Relaxed structures from a DFT study of interstitial B inside the layer in free-standing monolayer 2H-MoS2

They can include metastable forms and reference structures, such as a clean host or a free molecule. Learned potentials proposed many of the starting structures, and made any amorphous part.

A slab (BMo36S72, charge +2, net moment 1 μB), relaxed in r2SCAN+rVV10:
109
Lattice="19.0338 0 0 -9.5169 16.4837 0 0 0 19" pbc="T T F"
S -0.03 2.257 7.563
S 3.183 1.782 8.123
S 15.792 1.854 8.105
S 1.601 4.646 8.09
S 4.772 4.58 8.125
S -1.643 4.669 8.112
S -0.01 7.362 8.143
S 3.179 7.35 8.142
S 7.954 15.645 8.089
S 6.352 1.816 8.152
S 9.513 1.832 8.163
S 12.664 1.839 8.151
S 7.936 4.582 8.162
S 11.094 4.591 8.176
S 14.246 4.606 8.159
S 6.354 7.335 8.165
S 9.523 7.333 8.193
S 12.679 7.34 8.203
S -3.193 7.356 8.181
S -4.767 10.078 8.224
S -1.597 10.085 8.192
S 1.588 10.088 8.168
S 4.769 10.08 8.168
S 7.949 10.073 8.198
S 11.108 10.076 8.233
S -3.182 12.814 8.215
S 0 12.82 8.182
S 3.184 12.825 8.168
S 6.375 12.825 8.19
S -4.759 15.536 8.206
S -1.587 15.556 8.177
S 1.581 15.566 8.161
S 4.755 15.568 8.157
B 18.504 0.779 8.299
S -6.353 12.805 8.258
S 9.551 12.81 8.258
S -7.94 15.509 8.307
Mo -1.584 2.767 9.576
Mo 1.559 2.757 9.574
Mo 6.351 0.001 9.729
Mo 9.516 0.002 9.72
Mo 12.685 0.007 9.707
Mo 15.855 0.018 9.704
Mo 4.747 2.745 9.677
Mo 7.925 2.747 9.713
Mo 11.094 2.753 9.72
Mo 14.256 2.76 9.695
Mo -0.008 5.508 9.664
Mo 3.177 5.497 9.67
Mo 6.339 5.494 9.704
Mo 9.507 5.492 9.734
Mo 12.679 5.496 9.739
Mo 15.846 5.508 9.713
Mo -1.584 8.243 9.73
Mo 1.588 8.246 9.706
Mo 4.757 8.241 9.714
Mo 7.928 8.234 9.742
Mo 0.005 10.989 9.736
Mo 3.182 10.991 9.722
Mo 6.347 10.983 9.735
Mo -1.577 13.734 9.746
Mo 1.595 13.742 9.724
Mo 4.769 13.742 9.723
Mo 11.097 8.237 9.769
Mo 14.27 8.238 9.763
Mo -3.167 10.987 9.769
Mo 9.511 10.974 9.786
Mo 12.696 10.972 9.8
Mo -4.753 13.724 9.787
Mo 7.938 13.732 9.771
Mo -6.328 16.476 9.755
Mo -7.91 13.699 9.851
Mo 9.507 16.273 9.976
S 0.003 1.856 11.166
S 3.123 1.883 11.211
S 15.895 1.87 11.206
S -1.574 4.544 11.208
S 1.576 4.543 11.182
S 4.739 4.569 11.238
S 6.324 1.847 11.259
S 9.509 1.835 11.273
S 12.691 1.837 11.266
S 7.911 4.573 11.272
S 11.092 4.571 11.288
S 14.275 4.569 11.276
S -3.159 7.311 11.294
S 0.011 7.305 11.257
S 3.167 7.307 11.253
S 6.328 7.31 11.275
S 9.5 7.309 11.305
S 12.686 7.309 11.315
S -4.739 10.052 11.335
S -1.566 10.062 11.3
S 1.599 10.066 11.276
S 4.754 10.063 11.28
S 7.906 10.052 11.312
S 11.095 10.05 11.343
S -3.145 12.819 11.323
S 0.02 12.823 11.289
S 3.183 12.826 11.277
S 6.337 12.806 11.295
S -4.729 15.587 11.309
S -1.575 15.578 11.286
S 1.592 15.577 11.272
S 4.753 15.59 11.258
S -6.305 12.785 11.375
S 9.486 12.793 11.36
S -7.804 15.543 11.437
S 7.8 15.515 11.382

A slab (BMo36S72, charge +1), relaxed in r2SCAN+rVV10:
109
Lattice="19.0338 0 0 -9.5169 16.4837 0 0 0 19" pbc="T T F"
S -0.029 2.261 7.562
S 3.186 1.782 8.124
S 15.793 1.854 8.108
S 1.603 4.647 8.091
S 4.772 4.58 8.124
S -1.641 4.672 8.114
S -0.009 7.365 8.143
S 3.18 7.351 8.141
S 7.958 15.647 8.096
S 6.354 1.815 8.152
S 9.512 1.832 8.163
S 12.664 1.84 8.152
S 7.937 4.581 8.16
S 11.095 4.59 8.175
S 14.246 4.608 8.16
S 6.355 7.334 8.162
S 9.524 7.333 8.191
S 12.681 7.342 8.202
S -3.191 7.358 8.182
S -4.765 10.08 8.223
S -1.595 10.088 8.191
S 1.587 10.089 8.167
S 4.768 10.08 8.166
S 7.951 10.073 8.195
S 11.111 10.075 8.231
S -3.179 12.814 8.214
S -0.002 12.821 8.181
S 3.183 12.825 8.167
S 6.376 12.825 8.188
S -4.756 15.537 8.204
S -1.586 15.556 8.176
S 1.58 15.566 8.161
S 4.755 15.568 8.157
B 18.512 0.782 8.3
S -6.348 12.805 8.256
S 9.553 12.811 8.256
S -7.936 15.509 8.306
Mo -1.582 2.769 9.579
Mo 1.559 2.754 9.576
Mo 9.518 0.002 9.723
Mo 12.684 0.008 9.708
Mo 15.855 0.016 9.706
Mo 4.751 2.746 9.679
Mo 7.924 2.748 9.714
Mo 11.093 2.752 9.722
Mo 14.258 2.762 9.697
Mo -0.005 5.511 9.666
Mo 3.176 5.499 9.672
Mo 6.34 5.492 9.704
Mo 9.509 5.493 9.734
Mo 12.678 5.499 9.74
Mo 15.847 5.509 9.715
Mo -1.584 8.247 9.732
Mo 1.589 8.246 9.708
Mo 4.76 8.241 9.713
Mo 7.928 8.236 9.741
Mo 0.007 10.992 9.738
Mo 3.18 10.993 9.723
Mo 6.348 10.982 9.734
Mo -1.578 13.736 9.748
Mo 1.594 13.74 9.725
Mo 4.77 13.742 9.722
Mo -3.164 16.481 9.731
Mo 11.099 8.236 9.769
Mo 14.273 8.241 9.764
Mo -6.336 10.974 9.8
Mo -3.166 10.986 9.771
Mo 9.515 10.974 9.785
Mo -7.907 13.696 9.849
Mo -4.747 13.726 9.788
Mo 7.939 13.735 9.77
Mo -6.327 16.478 9.756
Mo 9.514 16.279 9.976
S 0.005 1.858 11.174
S 3.125 1.884 11.214
S 15.895 1.87 11.207
S -1.572 4.546 11.21
S 1.578 4.543 11.185
S 4.741 4.57 11.241
S 6.325 1.846 11.263
S 9.508 1.836 11.277
S 12.69 1.837 11.268
S 7.912 4.574 11.275
S 11.092 4.572 11.291
S 14.275 4.571 11.278
S -3.158 7.314 11.297
S 0.012 7.307 11.26
S 3.169 7.308 11.255
S 6.329 7.31 11.277
S 9.5 7.31 11.306
S 12.687 7.312 11.317
S -4.738 10.055 11.339
S -1.564 10.065 11.305
S 1.6 10.066 11.279
S 4.755 10.064 11.28
S 7.908 10.053 11.312
S 11.097 10.05 11.344
S -3.144 12.819 11.328
S 0.02 12.824 11.294
S 3.184 12.826 11.279
S 6.339 12.805 11.294
S -4.728 15.588 11.314
S -1.574 15.578 11.291
S 1.592 15.576 11.275
S 4.752 15.589 11.259
S -6.302 12.785 11.376
S 9.488 12.793 11.36
S -7.8 15.54 11.438
S 7.804 15.516 11.383

A slab (BMo36S72, charge +1), relaxed in r2SCAN+rVV10:
109
Lattice="19.0338 0 0 -9.5169 16.4837 0 0 0 19" pbc="T T F"
S 0.001 2.463 7.479
S 3.207 1.795 8.245
S 15.829 1.796 8.246
S -1.636 4.716 8.249
S 1.637 4.716 8.249
S 6.364 1.824 8.297
S 9.518 1.831 8.315
S 12.672 1.824 8.297
S 4.782 4.604 8.289
S 7.94 4.589 8.323
S 11.096 4.589 8.323
S 14.253 4.604 8.289
S 6.356 7.344 8.349
S 12.68 7.344 8.349
S -3.189 7.374 8.327
S 0.001 7.392 8.305
S 3.191 7.374 8.327
S 0.001 12.82 8.348
S -4.754 15.539 8.328
S 4.756 15.539 8.329
S -1.582 15.557 8.325
S 1.584 15.557 8.325
S 9.518 7.337 8.358
S -4.766 10.082 8.367
S -1.59 10.095 8.351
S 1.592 10.095 8.351
S 4.768 10.082 8.367
S 7.937 10.073 8.385
S 11.098 10.073 8.385
S -6.35 12.798 8.379
S -3.176 12.814 8.356
S 3.178 12.815 8.356
S 6.352 12.798 8.379
S 9.518 12.795 8.408
S -7.933 15.502 8.368
S 7.934 15.503 8.368
B 0 1.152 8.496
Mo -1.559 2.773 9.679
Mo 1.561 2.772 9.679
Mo 4.755 2.752 9.82
Mo 14.28 2.752 9.82
Mo 0.001 5.532 9.815
Mo 3.19 5.516 9.849
Mo 15.846 5.516 9.849
Mo 6.346 0.002 9.869
Mo 9.518 0.003 9.877
Mo 12.689 0.002 9.869
Mo 7.931 2.749 9.868
Mo 11.105 2.749 9.868
Mo 6.348 5.494 9.878
Mo 9.518 5.492 9.893
Mo 12.687 5.494 9.879
Mo -4.761 8.245 9.91
Mo 4.763 8.245 9.91
Mo 7.932 8.234 9.925
Mo 11.103 8.234 9.925
Mo -1.586 8.254 9.89
Mo 1.588 8.254 9.89
Mo -3.172 10.991 9.919
Mo 0.001 10.996 9.91
Mo 3.174 10.991 9.919
Mo 6.343 10.977 9.939
Mo 12.693 10.977 9.939
Mo -4.756 13.729 9.915
Mo -1.586 13.74 9.901
Mo 1.587 13.74 9.901
Mo 4.758 13.729 9.915
Mo -6.344 16.475 9.866
Mo 6.346 16.475 9.866
Mo 9.518 10.972 9.955
Mo -7.914 13.707 9.957
Mo 7.916 13.707 9.957
Mo 9.518 16.333 10.009
S 0.001 1.882 11.292
S 3.109 1.88 11.324
S 15.927 1.88 11.325
S -1.571 4.538 11.331
S 1.572 4.537 11.331
S 6.322 1.843 11.406
S 9.518 1.837 11.428
S 12.714 1.844 11.407
S 4.749 4.558 11.407
S 7.926 4.567 11.438
S 11.109 4.567 11.438
S 14.287 4.558 11.407
S -3.164 7.31 11.444
S 0.001 7.309 11.428
S 3.166 7.31 11.443
S -4.752 15.592 11.435
S -1.587 15.585 11.439
S 1.589 15.585 11.439
S 4.753 15.592 11.436
S 6.34 7.303 11.463
S 9.518 7.304 11.473
S 12.696 7.303 11.463
S -4.746 10.061 11.483
S -1.581 10.07 11.466
S 1.583 10.07 11.466
S 4.748 10.06 11.483
S 7.924 10.051 11.5
S 11.111 10.051 11.5
S -6.318 12.802 11.498
S -3.163 12.829 11.47
S 0.001 12.831 11.462
S 3.165 12.828 11.471
S 6.319 12.802 11.499
S 9.518 12.802 11.514
S -7.843 15.546 11.52
S 7.845 15.546 11.521

A slab (BMo36S72, charge +1), relaxed in r2SCAN+rVV10:
109
Lattice="19.0338 0 0 -9.5169 16.4837 0 0 0 19" pbc="T T F"
S -0.02 1.8 7.832
S 7.949 15.602 7.831
S 15.659 1.949 7.863
S -1.635 4.642 7.907
S 1.577 4.559 7.943
S 6.357 12.839 7.942
S -7.698 15.435 7.862
S 4.679 15.58 7.907
S 3.201 1.796 7.961
S 6.354 1.82 7.986
S 9.484 1.838 7.991
S 12.595 1.858 7.962
S 4.756 4.572 7.967
S 7.913 4.585 7.985
S 11.06 4.604 7.988
S 14.206 4.647 7.962
S -0.003 7.321 7.968
S 3.17 7.323 7.962
S 6.338 7.33 7.971
S 9.503 7.338 7.984
S -3.188 7.351 7.975
S 12.667 7.352 7.989
S -4.736 10.062 7.996
S -1.572 10.067 7.989
S 1.592 10.07 7.975
S 4.76 10.078 7.961
S 7.936 10.079 7.965
S 11.118 10.072 7.984
S -6.27 12.764 7.989
S -3.132 12.798 7.999
S 0.013 12.813 7.989
S 3.175 12.827 7.967
S 9.563 12.815 7.959
S -4.671 15.533 7.991
S -1.565 15.555 7.997
S 1.557 15.57 7.975
B 17.749 0.742 8.721
Mo 15.739 0.082 9.424
Mo 17.316 2.813 9.425
Mo -9.174 16.287 9.443
Mo 12.657 0.016 9.513
Mo 1.586 2.714 9.483
Mo 4.756 2.736 9.523
Mo 7.911 2.756 9.549
Mo 11.055 2.769 9.543
Mo 14.18 2.803 9.5
Mo -0.023 5.464 9.499
Mo 3.157 5.482 9.509
Mo 6.327 5.501 9.532
Mo 9.487 5.513 9.546
Mo 12.647 5.526 9.543
Mo 15.832 5.515 9.513
Mo -1.584 8.231 9.535
Mo 1.59 8.23 9.523
Mo 4.754 8.245 9.521
Mo 14.271 8.242 9.55
Mo 7.917 8.255 9.531
Mo 11.086 8.255 9.547
Mo 0.018 10.979 9.543
Mo 3.185 10.993 9.523
Mo 6.348 11.01 9.507
Mo 9.526 10.997 9.521
Mo -7.851 13.699 9.526
Mo 1.597 13.741 9.535
Mo 4.773 13.772 9.498
Mo 7.96 13.754 9.481
Mo -6.272 16.434 9.528
Mo 9.515 0.005 9.551
Mo -6.319 10.963 9.554
Mo -3.148 10.972 9.557
Mo -4.707 13.707 9.557
Mo -1.559 13.725 9.558
Mo -3.136 16.476 9.556
S -0.043 1.772 10.939
S 7.961 15.635 10.938
S 15.78 1.879 11.023
S 1.565 4.529 11.049
S 6.378 12.864 11.047
S 3.156 1.823 11.059
S 6.332 1.837 11.103
S 9.492 1.842 11.109
S 12.644 1.849 11.081
S -1.615 4.558 11.058
S 4.734 4.574 11.076
S 7.901 4.594 11.101
S 11.067 4.601 11.104
S 14.237 4.61 11.081
S -3.173 7.318 11.094
S 0.004 7.29 11.071
S 3.169 7.31 11.075
S 6.329 7.336 11.086
S 9.49 7.346 11.1
S 12.668 7.344 11.107
S -4.739 10.056 11.116
S -1.56 10.051 11.104
S 1.609 10.061 11.086
S 4.772 10.086 11.074
S 7.923 10.098 11.074
S 11.092 10.083 11.101
S -6.299 12.782 11.109
S -3.133 12.798 11.121
S 0.033 12.809 11.104
S 3.207 12.836 11.07
S 9.516 12.84 11.057
S -4.702 15.548 11.111
S -1.561 15.56 11.117
S 1.594 15.573 11.094
S 4.762 15.604 11.057
S -7.805 15.496 11.169

A slab (BMo36S72, net moment 1 μB), relaxed in r2SCAN+rVV10:
109
Lattice="19.0338 0 0 -9.5169 16.4837 0 0 0 19" pbc="T T F"
S 3.24 1.847 7.94
S 12.676 1.798 7.942
S 15.894 1.785 7.887
S 0.145 1.915 7.878
S 1.634 4.629 7.94
S 11.111 4.572 7.94
S 14.291 4.568 7.926
S -1.551 4.681 7.869
S -3.169 7.34 7.941
S 9.525 7.33 7.942
S 12.695 7.326 7.937
S 0.016 7.36 7.947
S -4.757 10.073 7.947
S 7.929 10.082 7.94
S 11.107 10.078 7.937
S -6.33 12.815 7.941
S 6.31 12.825 7.943
S 9.516 12.839 7.926
S 4.548 15.446 7.851
S -7.825 15.547 7.869
S -4.721 15.564 7.946
S 7.908 15.618 7.887
S 6.372 1.835 7.956
S 9.514 1.822 7.954
S 4.789 4.596 7.955
S 7.946 4.583 7.951
S 3.189 7.347 7.957
S 6.357 7.336 7.952
S -1.594 10.074 7.957
S 1.57 10.068 7.962
S 4.749 10.074 7.955
S -3.174 12.812 7.956
S -0.031 12.802 7.965
S 3.108 12.77 7.961
S 1.511 15.536 7.96
S -1.599 15.555 7.961
B 17.223 0.786 8.904
Mo -1.51 2.898 9.421
Mo -9.348 16.474 9.421
Mo 3.212 -0.001 9.489
Mo 6.355 0.001 9.516
Mo 11.108 2.737 9.495
Mo 14.285 2.727 9.471
Mo 1.659 2.788 9.482
Mo 4.797 2.761 9.508
Mo 7.948 2.754 9.512
Mo -3.148 5.497 9.479
Mo 0.02 5.529 9.49
Mo 3.204 5.52 9.509
Mo 6.369 5.508 9.51
Mo 9.533 5.499 9.5
Mo 12.706 5.487 9.485
Mo -4.759 8.241 9.498
Mo -1.585 8.246 9.507
Mo 1.593 8.249 9.517
Mo 11.109 8.245 9.494
Mo 4.773 8.252 9.513
Mo 7.943 8.253 9.5
Mo -6.345 10.988 9.498
Mo -3.181 10.984 9.514
Mo -0.017 10.978 9.524
Mo 3.151 10.965 9.522
Mo 6.339 10.997 9.496
Mo 9.52 11.006 9.485
Mo -4.754 13.735 9.506
Mo -1.604 13.726 9.524
Mo 1.54 13.709 9.526
Mo 4.679 13.702 9.506
Mo -7.916 13.756 9.479
Mo 7.918 13.754 9.471
Mo 6.017 16.294 9.451
Mo 3.104 16.431 9.506
Mo -0.031 16.476 9.521
S 15.899 1.791 10.946
S 7.915 15.62 10.946
S 3.208 1.841 11.05
S 12.704 1.823 11.036
S 0.058 1.864 11
S 14.297 4.55 11.027
S 11.125 4.575 11.046
S -3.175 7.316 11.05
S 12.694 7.315 11.048
S 7.939 10.093 11.046
S 11.097 10.082 11.048
S -6.354 12.823 11.049
S 6.345 12.836 11.036
S 9.503 12.853 11.027
S 6.366 1.84 11.071
S 9.528 1.837 11.068
S -1.56 4.61 11.063
S 1.614 4.603 11.05
S 4.786 4.594 11.066
S 7.955 4.59 11.064
S 0.005 7.334 11.065
S 3.191 7.339 11.072
S 6.367 7.34 11.065
S 9.531 7.333 11.054
S -4.77 10.066 11.061
S -1.603 10.062 11.075
S 1.572 10.061 11.083
S 4.77 10.079 11.068
S -3.19 12.811 11.075
S -0.032 12.801 11.088
S 3.127 12.78 11.081
S 1.529 15.548 11.08
S 4.621 15.488 11.149
S -7.89 15.574 11.062
S -4.748 15.567 11.064
S -1.604 15.56 11.083

A slab (BMo36S72, net moment 1 μB), relaxed in r2SCAN+rVV10:
109
Lattice="19.0338 0 0 -9.5169 16.4837 0 0 0 19" pbc="T T F"
S 3.217 1.827 7.949
S 6.361 1.837 7.943
S 9.498 1.839 7.943
S 12.636 1.835 7.947
S -1.59 4.609 7.913
S 1.6 4.583 7.947
S 4.769 4.59 7.946
S 7.928 4.597 7.944
S 11.087 4.595 7.946
S 14.253 4.594 7.947
S -3.175 7.324 7.944
S 0.004 7.321 7.945
S 3.18 7.333 7.944
S 6.348 7.346 7.944
S 9.511 7.347 7.944
S 12.68 7.338 7.944
S -4.746 10.06 7.942
S -1.582 10.057 7.942
S 1.582 10.061 7.942
S 4.762 10.087 7.945
S 7.932 10.104 7.949
S 11.104 10.087 7.945
S -6.297 12.791 7.943
S -3.15 12.797 7.939
S -0.009 12.799 7.94
S 3.14 12.8 7.944
S -7.746 15.504 7.865
S -4.682 15.547 7.937
S 4.598 15.524 7.875
S -1.581 15.554 7.938
S 1.522 15.553 7.937
S 0.058 1.837 7.961
S 15.78 1.858 7.95
S 6.339 12.859 7.951
S 9.531 12.856 7.953
S 7.937 15.673 8.018
Mo 9.489 -0.001 9.501
B 17.482 0.595 9.498
Mo -1.601 2.839 9.5
Mo 1.633 2.754 9.5
Mo 4.785 2.754 9.501
Mo 7.929 2.762 9.501
Mo 11.071 2.759 9.501
Mo 14.214 2.767 9.5
Mo -3.173 5.499 9.5
Mo -0.004 5.493 9.5
Mo 3.182 5.505 9.501
Mo 6.349 5.513 9.501
Mo 9.508 5.515 9.501
Mo 12.673 5.512 9.501
Mo -1.584 8.233 9.501
Mo 1.589 8.238 9.501
Mo 14.275 8.239 9.501
Mo 4.763 8.256 9.501
Mo 7.93 8.267 9.501
Mo 11.097 8.258 9.501
Mo -6.324 10.973 9.501
Mo -3.16 10.972 9.501
Mo -0.002 10.973 9.501
Mo 3.161 10.978 9.501
Mo 6.34 11.019 9.5
Mo 9.526 11.018 9.5
Mo -7.856 13.732 9.5
Mo -4.715 13.716 9.501
Mo -1.58 13.721 9.501
Mo 1.555 13.722 9.501
Mo 4.702 13.743 9.5
Mo 7.934 13.767 9.499
Mo -9.185 16.367 9.499
Mo 6.044 16.406 9.499
Mo -6.247 16.453 9.5
Mo -3.137 16.48 9.501
Mo 3.084 16.464 9.501
S 0.058 1.836 11.038
S 15.781 1.857 11.049
S 6.339 12.859 11.049
S 9.531 12.857 11.047
S 7.937 15.673 10.979
S 3.217 1.827 11.052
S 6.361 1.837 11.059
S 9.498 1.839 11.06
S 12.637 1.835 11.054
S -1.59 4.608 11.088
S 1.599 4.582 11.053
S 4.769 4.59 11.055
S 7.928 4.597 11.058
S 11.087 4.595 11.056
S 14.254 4.594 11.054
S -3.175 7.324 11.057
S 0.004 7.32 11.056
S 3.18 7.333 11.057
S 6.348 7.346 11.057
S 9.511 7.347 11.057
S 12.68 7.338 11.058
S -4.746 10.06 11.06
S -1.581 10.057 11.06
S 1.582 10.061 11.06
S 4.762 10.087 11.056
S 7.932 10.105 11.052
S 11.104 10.087 11.057
S -6.298 12.791 11.059
S -3.15 12.797 11.063
S -0.009 12.799 11.062
S 3.141 12.8 11.057
S -7.747 15.505 11.135
S -4.683 15.548 11.064
S 4.599 15.524 11.125
S -1.581 15.554 11.064
S 1.523 15.553 11.064

A slab (BMo36S72, charge +1), relaxed in HSE06:
109
Lattice="18.902 0 0 -9.451 16.3696 0 0 0 19" pbc="T T F"
S 0 2.464 7.5
S 3.187 1.781 8.239
S 15.716 1.781 8.239
S -1.625 4.689 8.241
S 1.626 4.689 8.242
S 6.32 1.811 8.291
S 9.451 1.818 8.309
S 12.583 1.811 8.291
S 4.749 4.573 8.284
S 7.885 4.557 8.318
S 11.018 4.557 8.318
S 14.153 4.573 8.284
S -3.168 7.324 8.323
S 0 7.345 8.3
S 3.168 7.324 8.323
S 6.311 7.293 8.345
S 12.592 7.293 8.345
S -1.58 10.026 8.347
S 1.581 10.027 8.347
S 0 12.732 8.344
S -4.722 15.431 8.324
S -1.572 15.449 8.32
S 1.572 15.449 8.32
S 4.722 15.43 8.324
S 9.451 7.286 8.354
S -4.733 10.012 8.362
S 4.734 10.012 8.362
S 7.882 10.003 8.381
S 11.021 10.003 8.381
S -6.306 12.709 8.375
S -3.155 12.726 8.351
S 3.156 12.726 8.351
S 6.307 12.709 8.375
S 9.451 12.706 8.405
S -7.879 15.391 8.363
S 7.879 15.391 8.363
B 0.001 1.136 8.484
Mo -1.549 2.756 9.663
Mo 1.55 2.756 9.663
Mo 4.722 2.733 9.806
Mo 14.181 2.733 9.806
Mo 0 5.497 9.8
Mo 3.167 5.478 9.836
Mo 15.736 5.478 9.835
Mo 6.302 0.002 9.856
Mo 9.451 0.003 9.864
Mo 12.601 0.002 9.856
Mo 7.875 2.73 9.855
Mo 11.027 2.73 9.855
Mo 6.303 5.455 9.866
Mo 9.451 5.453 9.881
Mo 12.599 5.455 9.866
Mo -4.729 8.188 9.897
Mo -1.576 8.198 9.878
Mo 1.577 8.198 9.878
Mo 4.729 8.188 9.897
Mo 7.877 8.177 9.912
Mo 11.026 8.177 9.912
Mo -3.151 10.916 9.907
Mo 0 10.92 9.898
Mo 3.151 10.916 9.907
Mo 6.298 10.901 9.927
Mo 9.451 10.895 9.943
Mo 12.605 10.901 9.927
Mo -7.859 13.611 9.945
Mo -4.723 13.634 9.902
Mo -1.575 13.645 9.888
Mo 1.576 13.645 9.888
Mo 4.724 13.634 9.902
Mo 7.86 13.611 9.945
Mo -6.301 16.361 9.852
Mo 6.302 16.361 9.852
Mo 9.451 16.219 9.997
S 0 1.874 11.267
S 3.086 1.868 11.302
S 15.816 1.868 11.302
S -1.56 4.505 11.307
S 1.56 4.506 11.307
S 6.277 1.831 11.385
S 9.451 1.825 11.406
S 12.625 1.831 11.385
S 4.714 4.526 11.386
S 7.87 4.535 11.417
S 11.032 4.535 11.417
S 14.188 4.526 11.386
S -3.143 7.26 11.423
S 0 7.26 11.407
S 3.144 7.26 11.423
S 6.295 7.252 11.442
S 12.608 7.252 11.442
S -1.571 10.001 11.446
S 1.571 10.001 11.446
S -3.142 12.74 11.45
S 0 12.743 11.441
S 3.142 12.74 11.45
S -4.72 15.485 11.414
S -1.577 15.478 11.418
S 1.578 15.478 11.418
S 4.72 15.485 11.414
S 9.451 7.252 11.453
S -4.714 9.991 11.463
S 4.714 9.991 11.463
S 7.868 9.98 11.48
S 11.034 9.98 11.48
S -6.273 12.713 11.479
S 6.274 12.713 11.479
S 9.451 12.712 11.493
S -7.787 15.437 11.5
S 7.788 15.437 11.5

A slab (BMo36S72, net moment 1 μB), relaxed in HSE06:
109
Lattice="18.902 0 0 -9.451 16.3696 0 0 0 19" pbc="T T F"
S 15.781 1.77 7.917
S 0.136 1.897 7.899
S 14.19 4.538 7.938
S -1.543 4.655 7.879
S 12.604 7.275 7.949
S 11.027 10.006 7.949
S 9.45 12.748 7.938
S 4.507 15.334 7.862
S -7.766 15.434 7.879
S 7.848 15.51 7.917
S 3.214 1.832 7.951
S 6.325 1.821 7.965
S 9.445 1.809 7.964
S 12.586 1.786 7.954
S 11.032 4.54 7.951
S 1.619 4.595 7.951
S 4.753 4.563 7.964
S 7.889 4.551 7.961
S -3.151 7.291 7.951
S 0.014 7.31 7.956
S 3.165 7.295 7.965
S 6.311 7.284 7.961
S 9.456 7.278 7.953
S -4.727 10.003 7.956
S -1.586 10.004 7.965
S 1.556 9.997 7.969
S 4.714 10.003 7.964
S 7.873 10.012 7.951
S -6.287 12.724 7.951
S -3.155 12.722 7.965
S -0.035 12.712 7.972
S 3.081 12.679 7.967
S 6.265 12.735 7.954
S -1.591 15.446 7.969
S 1.495 15.426 7.967
S -4.688 15.454 7.956
B 17.109 0.783 8.995
Mo -1.5 2.889 9.432
Mo -9.275 16.354 9.431
Mo 6.309 0 9.517
Mo 4.762 2.74 9.51
Mo 7.89 2.734 9.514
Mo 11.028 2.717 9.498
Mo 14.182 2.71 9.474
Mo 1.646 2.769 9.485
Mo 12.615 5.449 9.488
Mo -3.13 5.462 9.483
Mo 0.018 5.495 9.492
Mo 3.179 5.482 9.51
Mo 6.322 5.469 9.511
Mo 9.465 5.46 9.502
Mo -1.576 8.19 9.508
Mo 1.58 8.192 9.517
Mo 4.738 8.194 9.514
Mo 7.886 8.195 9.502
Mo 11.029 8.186 9.497
Mo 14.173 8.184 9.501
Mo -3.161 10.907 9.515
Mo -0.02 10.901 9.524
Mo 3.125 10.887 9.521
Mo 6.292 10.92 9.498
Mo 9.452 10.928 9.488
Mo 12.6 10.91 9.501
Mo -4.722 13.638 9.508
Mo -1.596 13.63 9.524
Mo 1.525 13.612 9.525
Mo 4.64 13.601 9.507
Mo -7.861 13.655 9.483
Mo 7.863 13.655 9.474
Mo 5.97 16.179 9.457
Mo 3.073 16.316 9.507
Mo -6.258 16.365 9.492
Mo -0.035 16.36 9.521
S 15.791 1.774 10.936
S 7.857 15.516 10.936
S 3.186 1.828 11.044
S 12.613 1.808 11.03
S 0.059 1.852 10.996
S 11.045 4.542 11.041
S 14.195 4.52 11.023
S 1.601 4.573 11.044
S -3.155 7.268 11.044
S 9.462 7.281 11.049
S 12.603 7.264 11.043
S 7.881 10.022 11.041
S 11.018 10.01 11.043
S -6.31 12.731 11.044
S 6.297 12.747 11.03
S 9.437 12.762 11.023
S 6.32 1.826 11.064
S 9.459 1.823 11.061
S -1.551 4.59 11.062
S 4.75 4.561 11.059
S 7.897 4.558 11.058
S 0.004 7.287 11.059
S 3.167 7.288 11.064
S 6.32 7.288 11.058
S -4.739 9.996 11.056
S -1.594 9.993 11.068
S 1.558 9.991 11.075
S 4.733 10.008 11.061
S -3.169 12.721 11.068
S -0.035 12.711 11.08
S 3.099 12.688 11.073
S 1.512 15.437 11.073
S 4.575 15.373 11.138
S -7.826 15.459 11.062
S -4.713 15.457 11.059
S -1.595 15.451 11.075
